Relaxed structures from a DFT study of N(CH3)2 adsorbed on Si-terminated Mo3Si(110)

They can include metastable forms and reference structures, such as a clean host or a free molecule. Learned potentials proposed many of the starting structures, and made any amorphous part.

A slab (C2H6Mo48NSi24), relaxed in rev-vdW-DF2 with the first 32 atoms held:
81
Lattice="11.9807 0 0 -3.9936 11.2955 0 0 0 22.5" pbc="T T F"
Si 5.99 0 6
Si 9.984 1.412 6
Si 1.997 2.824 6
Si 5.99 4.236 6
Si -1.997 5.648 6
Si 1.997 7.06 6
Si 5.99 8.472 6
Si -1.997 9.884 6
Mo 0.499 0.706 6.865
Mo 3.494 0.706 6.865
Mo -0.499 3.53 6.865
Mo 8.486 3.53 6.865
Mo 4.493 6.354 6.865
Mo 7.488 6.354 6.865
Mo 0.499 9.178 6.865
Mo 3.494 9.178 6.865
Mo 7.987 0.706 7.729
Mo 5.99 2.118 7.729
Mo 3.994 3.53 7.729
Mo 1.997 4.942 7.729
Mo 0 6.354 7.729
Mo -1.997 7.766 7.729
Mo 7.987 9.178 7.729
Mo 5.99 10.589 7.729
Mo 1.498 2.118 8.594
Mo 10.483 2.118 8.594
Mo 6.489 4.942 8.594
Mo 9.485 4.942 8.594
Mo 2.496 7.766 8.594
Mo 5.491 7.766 8.594
Mo -1.498 10.589 8.594
Mo 1.498 10.589 8.594
Si 0.01 0.007 9.435
Si 3.985 1.397 9.436
Si 7.997 2.838 9.428
Si -0.003 4.23 9.433
Si 4.002 5.667 9.446
Si 7.977 7.049 9.441
Si 0.002 8.477 9.449
Si 3.992 9.87 9.435
Mo 9.426 0.618 10.319
Mo 6.553 0.797 10.307
Mo 5.432 3.447 10.314
Mo 2.563 3.61 10.309
Mo 1.439 6.291 10.345
Mo -1.448 6.444 10.315
Mo -2.538 9.085 10.329
Mo 6.551 9.259 10.323
Mo 9.972 3.517 11.149
Mo 2.009 9.19 11.132
Mo 1.997 0.697 11.162
Mo -0.004 2.101 11.151
Mo 7.982 4.936 11.155
Mo 5.986 6.353 11.167
Mo 3.997 7.776 11.183
Mo 0.008 10.588 11.159
Mo 0.415 4.813 12.013
Mo 4.447 2.059 12.101
Mo 7.538 2.192 12.099
Mo 3.522 5.002 12.114
Mo 8.444 7.684 12.11
Mo 4.453 10.529 12.111
Mo 7.545 10.655 12.106
Mo -0.402 7.872 12.156
Si 6.047 0.084 12.664
Si 9.939 1.344 12.688
Si 2.04 2.883 12.68
Si 5.936 4.176 12.688
Si -1.95 5.712 12.673
Si 6.052 8.537 12.695
Si -2.031 9.807 12.706
Si 1.998 7.021 12.755
N 0.869 7.514 14.143
H 1.465 9.543 14.275
H 0.374 5.482 14.57
C 1.147 8.728 14.934
C 0.483 6.448 15.088
H 0.233 9.039 15.464
H -0.486 6.694 15.553
H 1.944 8.536 15.675
H 1.251 6.337 15.873

A slab (C2H6Mo48NSi24), relaxed in rev-vdW-DF2 with the first 32 atoms held:
81
Lattice="11.9807 0 0 -3.9936 11.2955 0 0 0 22.5" pbc="T T F"
Si 5.99 0 6
Si 9.984 1.412 6
Si 1.997 2.824 6
Si 5.99 4.236 6
Si -1.997 5.648 6
Si 1.997 7.06 6
Si 5.99 8.472 6
Si -1.997 9.884 6
Mo 0.499 0.706 6.865
Mo 3.494 0.706 6.865
Mo -0.499 3.53 6.865
Mo 8.486 3.53 6.865
Mo 4.493 6.354 6.865
Mo 7.488 6.354 6.865
Mo 0.499 9.178 6.865
Mo 3.494 9.178 6.865
Mo 7.987 0.706 7.729
Mo 5.99 2.118 7.729
Mo 3.994 3.53 7.729
Mo 1.997 4.942 7.729
Mo 0 6.354 7.729
Mo -1.997 7.766 7.729
Mo 7.987 9.178 7.729
Mo 5.99 10.589 7.729
Mo 1.498 2.118 8.594
Mo 10.483 2.118 8.594
Mo 6.489 4.942 8.594
Mo 9.485 4.942 8.594
Mo 2.496 7.766 8.594
Mo 5.491 7.766 8.594
Mo -1.498 10.589 8.594
Mo 1.498 10.589 8.594
Si 0.003 0.005 9.449
Si 3.983 1.399 9.436
Si 7.994 2.841 9.438
Si -0.009 4.222 9.436
Si 4.003 5.66 9.439
Si 7.98 7.044 9.436
Si 0.013 8.484 9.438
Si 3.981 9.872 9.436
Mo 9.42 0.629 10.307
Mo 6.546 0.793 10.319
Mo 5.43 3.446 10.317
Mo 2.556 3.615 10.322
Mo 1.439 6.268 10.317
Mo -1.435 6.436 10.319
Mo -2.546 9.091 10.307
Mo 6.535 9.242 10.336
Mo 2.002 0.709 11.161
Mo 0.001 2.123 11.161
Mo 9.983 3.529 11.163
Mo 7.985 4.946 11.162
Mo 5.987 6.363 11.158
Mo 4.003 7.766 11.158
Mo 2.002 9.177 11.162
Mo 0 10.588 11.163
Mo 4.449 2.056 12.107
Mo 7.538 2.187 12.106
Mo 0.455 4.88 12.107
Mo 3.538 5.004 12.109
Mo 8.436 7.698 12.073
Mo -0.451 7.836 12.106
Mo 4.445 10.52 12.073
Mo 7.523 10.639 12.059
Si 6.04 0.063 12.686
Si 9.938 1.335 12.685
Si 2.042 2.889 12.692
Si 5.95 4.171 12.683
Si -1.954 5.715 12.686
Si 1.949 7 12.683
Si -2.054 9.814 12.685
Si 6.008 8.497 12.831
H 4.642 6.583 14.442
N 5.862 8.291 14.568
H 7.062 9.971 14.99
C 5.095 7.234 15.202
C 6.503 9.185 15.519
H 4.286 7.654 15.829
H 5.741 6.614 15.852
H 7.211 8.632 16.163
H 5.754 9.672 16.169

A slab (C2H6Mo48NSi24), relaxed in rev-vdW-DF2 with the first 32 atoms held:
81
Lattice="11.9807 0 0 -3.9936 11.2955 0 0 0 22.5" pbc="T T F"
Si 5.99 0 6
Si 9.984 1.412 6
Si 1.997 2.824 6
Si 5.99 4.236 6
Si -1.997 5.648 6
Si 1.997 7.06 6
Si 5.99 8.472 6
Si -1.997 9.884 6
Mo 0.499 0.706 6.865
Mo 3.494 0.706 6.865
Mo -0.499 3.53 6.865
Mo 8.486 3.53 6.865
Mo 4.493 6.354 6.865
Mo 7.488 6.354 6.865
Mo 0.499 9.178 6.865
Mo 3.494 9.178 6.865
Mo 7.987 0.706 7.729
Mo 5.99 2.118 7.729
Mo 3.994 3.53 7.729
Mo 1.997 4.942 7.729
Mo 0 6.354 7.729
Mo -1.997 7.766 7.729
Mo 7.987 9.178 7.729
Mo 5.99 10.589 7.729
Mo 1.498 2.118 8.594
Mo 10.483 2.118 8.594
Mo 6.489 4.942 8.594
Mo 9.485 4.942 8.594
Mo 2.496 7.766 8.594
Mo 5.491 7.766 8.594
Mo -1.498 10.589 8.594
Mo 1.498 10.589 8.594
Si 0.006 0.016 9.434
Si 3.987 1.401 9.434
Si 7.995 2.837 9.438
Si -0.008 4.219 9.437
Si 4.003 5.659 9.438
Si 7.983 7.054 9.449
Si 0.014 8.483 9.434
Si 3.98 9.871 9.438
Mo 9.419 0.624 10.315
Mo 6.548 0.792 10.319
Mo 5.431 3.446 10.321
Mo 2.557 3.615 10.321
Mo 1.442 6.266 10.315
Mo -1.44 6.432 10.305
Mo -2.541 9.113 10.339
Mo 6.543 9.258 10.306
Mo 2.005 0.701 11.145
Mo -0.008 10.594 11.148
Mo 0.003 2.114 11.159
Mo 9.985 3.531 11.162
Mo 7.987 4.939 11.165
Mo 5.988 6.353 11.165
Mo 3.994 7.766 11.163
Mo 1.993 9.179 11.16
Mo 4.444 2.049 12.105
Mo 7.532 2.177 12.108
Mo 0.453 4.876 12.102
Mo 3.534 5.002 12.108
Mo 8.455 7.722 12.082
Mo -0.463 7.833 12.07
Mo 4.446 10.524 12.103
Mo 7.543 10.646 12.067
Si 6.03 0.059 12.688
Si 9.944 1.344 12.68
Si 2.037 2.876 12.691
Si 5.944 4.17 12.691
Si -1.951 5.721 12.685
Si 1.946 7 12.682
Si 6.045 8.54 12.687
Si -2.015 9.843 12.862
N -1.768 10.267 14.549
H 0.038 9.206 14.745
H -3.605 11.281 14.731
H 1.818 1.009 15.033
H 0.175 10.948 15.1
C -0.49 10.061 15.197
C -2.592 11.281 15.172
H -0.632 9.855 16.272
H -2.688 11.089 16.254

A slab (C2H6Mo48NSi24), relaxed in rev-vdW-DF2 with the first 32 atoms held:
81
Lattice="11.9807 0 0 -3.9936 11.2955 0 0 0 22.5" pbc="T T F"
Si 5.99 0 6
Si 9.984 1.412 6
Si 1.997 2.824 6
Si 5.99 4.236 6
Si -1.997 5.648 6
Si 1.997 7.06 6
Si 5.99 8.472 6
Si -1.997 9.884 6
Mo 0.499 0.706 6.865
Mo 3.494 0.706 6.865
Mo -0.499 3.53 6.865
Mo 8.486 3.53 6.865
Mo 4.493 6.354 6.865
Mo 7.488 6.354 6.865
Mo 0.499 9.178 6.865
Mo 3.494 9.178 6.865
Mo 7.987 0.706 7.729
Mo 5.99 2.118 7.729
Mo 3.994 3.53 7.729
Mo 1.997 4.942 7.729
Mo 0 6.354 7.729
Mo -1.997 7.766 7.729
Mo 7.987 9.178 7.729
Mo 5.99 10.589 7.729
Mo 1.498 2.118 8.594
Mo 10.483 2.118 8.594
Mo 6.489 4.942 8.594
Mo 9.485 4.942 8.594
Mo 2.496 7.766 8.594
Mo 5.491 7.766 8.594
Mo -1.498 10.589 8.594
Mo 1.498 10.589 8.594
Si 0.008 0.02 9.44
Si 3.989 1.403 9.432
Si 8.003 2.838 9.44
Si -0.006 4.227 9.427
Si 3.997 5.668 9.431
Si 7.98 7.052 9.432
Si 0.018 8.482 9.431
Si 3.986 9.873 9.44
Mo 9.429 0.627 10.325
Mo 6.557 0.787 10.318
Mo 5.438 3.444 10.315
Mo 2.543 3.609 10.304
Mo -1.439 6.425 10.304
Mo -2.559 9.099 10.315
Mo 6.543 9.268 10.318
Mo 1.426 6.253 10.364
Mo 2.001 0.714 11.149
Mo 7.993 4.948 11.149
Mo 0.011 2.144 11.176
Mo 10.005 3.549 11.176
Mo 6.006 6.363 11.154
Mo 4.002 7.771 11.173
Mo 1.999 9.187 11.173
Mo 0.004 10.608 11.154
Mo 3.597 4.991 12.032
Mo -0.487 7.879 12.032
Mo 4.45 2.053 12.103
Mo 7.545 2.185 12.103
Mo 8.439 7.704 12.103
Mo 4.451 10.53 12.112
Mo 7.532 10.666 12.103
Mo 0.463 4.89 12.264
Si 6.043 0.08 12.694
Si 9.945 1.357 12.693
Si 2.062 2.876 12.683
Si 5.975 4.168 12.681
Si -1.97 5.726 12.683
Si 1.985 7.043 12.684
Si 6.049 8.547 12.694
Si -2.055 9.846 12.682
N 1.337 6.125 14.164
H 3.16 5.027 14.444
H -0.308 7.474 14.447
C 2.348 5.488 15.036
C 0.398 6.863 15.038
H 1.889 4.683 15.632
H -0.204 6.16 15.634
H 2.8 6.235 15.712
H 0.952 7.539 15.713
